Relaxed structures from a DFT study of one Co atom on free-standing monolayer 1H-MoTe2 with two Te vacancies, one in each face and as close as they can be

They can include metastable forms and reference structures, such as a clean host or a free molecule. Learned potentials proposed many of the starting structures, and made any amorphous part.

A slab (CoMo21Te40, net moment 1 μB), relaxed in r2SCAN+rVV10:
62
Lattice="15.928 3.0653 0 -10.6187 12.2614 0 0 0 18" pbc="T T F"
Te 1.669 2.924 7.22
Te -1.725 3.057 7.167
Te 5.275 3.065 7.199
Te 8.89 3.101 7.207
Te 12.563 3.135 7.223
Te 3.511 6.102 7.207
Te 7.069 6.139 7.193
Te -3.533 6.154 7.19
Te 0.011 6.16 7.189
Te 10.629 6.157 7.185
Te -5.32 9.232 7.185
Te -1.762 9.238 7.194
Te 5.301 9.217 7.191
Te 8.836 9.228 7.188
Te 1.803 9.261 7.204
Te -7.274 12.281 7.214
Te -3.589 12.302 7.207
Te 0.016 12.315 7.183
Te 7.053 12.343 7.171
Te 3.646 12.418 7.219
Mo 1.381 0.822 9.009
Mo 5.214 1.041 8.993
Mo 3.488 4.032 8.994
Mo -3.527 4.095 8.977
Mo -0.015 4.104 8.986
Mo 7.073 4.096 8.989
Mo 10.692 4.137 8.987
Mo 14.469 4.102 8.972
Mo -5.314 7.183 8.98
Mo -1.762 7.18 8.982
Mo 1.768 7.192 8.988
Mo 5.295 7.158 8.987
Mo 8.846 7.175 8.983
Mo -7.108 10.238 8.985
Mo -3.554 10.246 8.984
Mo 0.015 10.275 8.984
Mo 3.59 10.299 8.987
Mo 7.058 10.26 8.977
Mo -1.769 13.31 8.985
Mo 1.793 13.332 8.982
Mo 5.434 13.585 8.969
Te 12.581 3.126 10.739
Te 3.65 12.439 10.74
Te 1.669 2.937 10.761
Te -1.737 3.045 10.77
Te 5.281 3.068 10.785
Te 8.891 3.099 10.767
Te 3.513 6.109 10.771
Te 7.072 6.143 10.779
Te -3.535 6.151 10.769
Te 0.005 6.162 10.781
Te 10.629 6.164 10.779
Te -5.319 9.227 10.779
Te -1.762 9.237 10.771
Te 5.308 9.217 10.776
Te 8.834 9.232 10.769
Te 1.8 9.264 10.77
Te -7.262 12.275 10.764
Te -3.583 12.297 10.767
Te 0.016 12.314 10.782
Te 7.038 12.342 10.765
Co 5.122 15.247 10.833

A slab (CoMo21Te40, net moment 3 μB), relaxed in r2SCAN+rVV10:
62
Lattice="15.928 3.0653 0 -10.6187 12.2614 0 0 0 18" pbc="T T F"
Te -1.75 3.033 7.116
Te 1.751 3.028 7.125
Te 12.428 3.069 7.124
Te -7.121 12.259 7.117
Te 3.556 12.297 7.117
Te 7.054 12.295 7.125
Te 8.846 3.062 7.16
Te -3.536 6.138 7.164
Te 3.536 6.133 7.16
Te 7.078 6.131 7.165
Te -1.771 9.196 7.157
Te 1.76 9.197 7.164
Te 8.85 9.197 7.161
Te -3.538 12.254 7.165
Te 5.289 3.05 7.314
Te -0.002 6.086 7.317
Te 10.64 6.122 7.314
Te -5.35 9.219 7.317
Te 5.305 9.22 7.314
Te 0.038 12.284 7.317
Mo 1.962 1.124 9
Co 15.925 3.066 9
Mo -0.004 3.874 9
Mo 10.634 3.944 9
Mo -3.402 4.147 9
Mo 3.406 4.145 9
Mo 7.164 4.134 9
Mo 13.969 4.206 9
Mo -5.315 7.047 9
Mo 5.305 7.054 9
Mo -1.862 7.206 9
Mo 1.862 7.202 9
Mo 8.764 7.204 9
Mo -0.002 10.113 9
Mo -7.265 10.327 9
Mo -3.45 10.27 9
Mo 3.418 10.309 9
Mo 7.194 10.304 9
Mo -5.33 13.133 9
Mo 5.3 13.064 9
Mo -1.861 13.339 9
Mo 1.954 13.388 9
Te 5.289 3.051 10.686
Te -0.002 6.086 10.683
Te 10.64 6.122 10.685
Te -5.35 9.219 10.683
Te 5.304 9.22 10.686
Te 0.038 12.284 10.683
Te 8.847 3.062 10.839
Te -3.536 6.138 10.836
Te 3.536 6.133 10.839
Te 7.078 6.131 10.835
Te -1.771 9.196 10.842
Te 1.76 9.197 10.835
Te 8.85 9.197 10.84
Te -3.538 12.254 10.835
Te -1.75 3.033 10.883
Te 1.751 3.028 10.875
Te 12.428 3.069 10.875
Te -7.121 12.259 10.884
Te 3.556 12.297 10.883
Te 7.054 12.295 10.876

A slab (CoMo21Te40, net moment 1 μB), relaxed in r2SCAN+rVV10:
62
Lattice="15.928 3.0653 0 -10.6187 12.2614 0 0 0 18" pbc="T T F"
Te -1.67 2.902 7.216
Te 1.733 3.018 7.172
Te 5.316 3.065 7.191
Te 8.908 3.072 7.207
Te 12.581 3.064 7.22
Te -3.53 6.085 7.208
Te -0.006 6.12 7.186
Te 3.538 6.12 7.189
Te 7.096 6.135 7.194
Te 10.655 6.119 7.2
Te -5.345 9.201 7.184
Te -1.791 9.199 7.195
Te 1.766 9.206 7.19
Te 5.301 9.21 7.186
Te 8.817 9.232 7.208
Te -7.247 12.292 7.218
Te -3.593 12.275 7.205
Te -0.011 12.273 7.19
Te 3.543 12.319 7.167
Te 6.95 12.397 7.224
Mo 1.469 0.993 8.969
Mo 5.234 1.041 8.987
Mo 14.544 3.863 9.01
Mo 0.016 4.069 8.985
Mo 3.534 4.065 8.977
Mo 7.102 4.09 8.987
Mo 10.713 4.087 8.994
Mo -1.767 7.144 8.985
Mo 1.765 7.149 8.98
Mo 12.44 7.078 8.994
Mo -5.313 7.158 8.985
Mo 5.311 7.156 8.984
Mo 8.864 7.161 8.99
Mo -7.115 10.233 8.983
Mo -3.577 10.219 8.984
Mo -0.008 10.228 8.983
Mo 3.546 10.241 8.978
Mo 7.019 10.274 8.988
Mo -1.783 13.28 8.989
Mo 1.783 13.277 8.987
Mo 5.157 13.562 8.972
Te -7.268 12.286 10.742
Te 6.949 12.417 10.739
Te -1.671 2.916 10.764
Te 1.741 3.006 10.764
Te 5.313 3.071 10.776
Te 8.901 3.071 10.772
Te 12.568 3.058 10.763
Te -3.53 6.093 10.768
Te -0.003 6.123 10.78
Te 3.535 6.117 10.77
Te 7.092 6.136 10.779
Te 10.65 6.122 10.785
Te -5.344 9.202 10.782
Te -1.789 9.199 10.772
Te 1.769 9.206 10.77
Te 5.295 9.206 10.779
Te 8.819 9.234 10.767
Co -10.433 12.154 10.833
Te -3.594 12.271 10.771
Te -0.01 12.267 10.782
Te 3.56 12.316 10.772

A slab (CoMo21Te40, net moment 3 μB), relaxed in r2SCAN+rVV10:
62
Lattice="15.928 3.0653 0 -10.6187 12.2614 0 0 0 18" pbc="T T F"
Te -1.754 3.027 7.127
Te 1.76 3.021 7.135
Te 12.433 3.076 7.135
Te -7.117 12.266 7.128
Te 3.566 12.292 7.127
Te 7.049 12.291 7.135
Te 8.854 3.064 7.177
Te -3.537 6.134 7.177
Te 3.539 6.126 7.177
Te 7.08 6.13 7.183
Te -1.768 9.195 7.171
Te 1.766 9.194 7.177
Te 8.848 9.198 7.177
Te -3.535 12.256 7.177
Te 5.298 3.053 7.303
Te 0.001 6.088 7.302
Te 10.636 6.124 7.304
Te -5.343 9.216 7.303
Te 5.308 9.212 7.304
Te 0.037 12.281 7.303
Co -10.618 12.26 8.558
Mo 1.919 1.096 8.987
Mo -0.001 3.891 8.992
Mo 10.64 3.97 9.007
Mo -3.422 4.132 9.005
Mo 3.431 4.126 9.007
Mo 7.154 4.123 9.01
Mo 14.019 4.176 8.987
Mo -5.314 7.066 9.006
Mo 5.306 7.069 9.01
Mo -1.845 7.193 9.005
Mo 1.848 7.188 9.006
Mo 8.781 7.196 9.01
Mo 0.004 10.13 9.005
Mo -7.245 10.316 8.992
Mo -3.464 10.262 9.005
Mo 3.443 10.294 9.005
Mo 7.17 10.292 9.007
Mo 5.303 13.115 8.987
Mo -5.326 13.159 9.005
Mo -1.839 13.33 9.006
Mo 1.941 13.377 8.992
Te 5.295 3.048 10.713
Te -0.001 6.077 10.699
Te 10.642 6.124 10.713
Te -5.352 9.223 10.699
Te 5.305 9.216 10.713
Te 0.048 12.284 10.699
Te 8.857 3.062 10.84
Te -3.535 6.134 10.834
Te 3.535 6.125 10.84
Te 7.08 6.129 10.837
Te -1.768 9.195 10.838
Te 1.765 9.195 10.834
Te 8.849 9.202 10.84
Te -3.536 12.255 10.834
Te -1.742 3.019 10.873
Te 1.746 3.012 10.866
Te 12.447 3.068 10.867
Te -7.13 12.26 10.872
Te 3.567 12.306 10.873
Te 7.049 12.308 10.867
